Relaxed crystal structures

WBO4 (I41/a), relaxed in r2SCAN:
{"group": "I4_1/a", "origin": 2, "cell": {"a": 4.421, "c": 9.704}, "sites": [["W", "4a", 0, 0.25, 0.125], ["B", "4b", 0, 0.25, 0.625], ["O", "16f", 0.141, 0.0071, 0.2975]]}

BeWO4 (I41/a), no spin, relaxed in r2SCAN:
{"group": "I4_1/a", "origin": 2, "cell": {"a": 4.523, "c": 9.896}, "sites": [["W", "4a", 0, 0.25, 0.125], ["Be", "4b", 0, 0.25, 0.625], ["O", "16f", 0.1764, 0.0283, 0.3024]]}

GeWO4 (I41/a), relaxed in r2SCAN:
{"group": "I4_1/a", "origin": 2, "cell": {"a": 4.832, "c": 10.036}, "sites": [["W", "4a", 0, 0.25, 0.125], ["Ge", "4b", 0, 0.25, 0.625], ["O", "16f", 0.162, 0.0263, 0.2829]]}
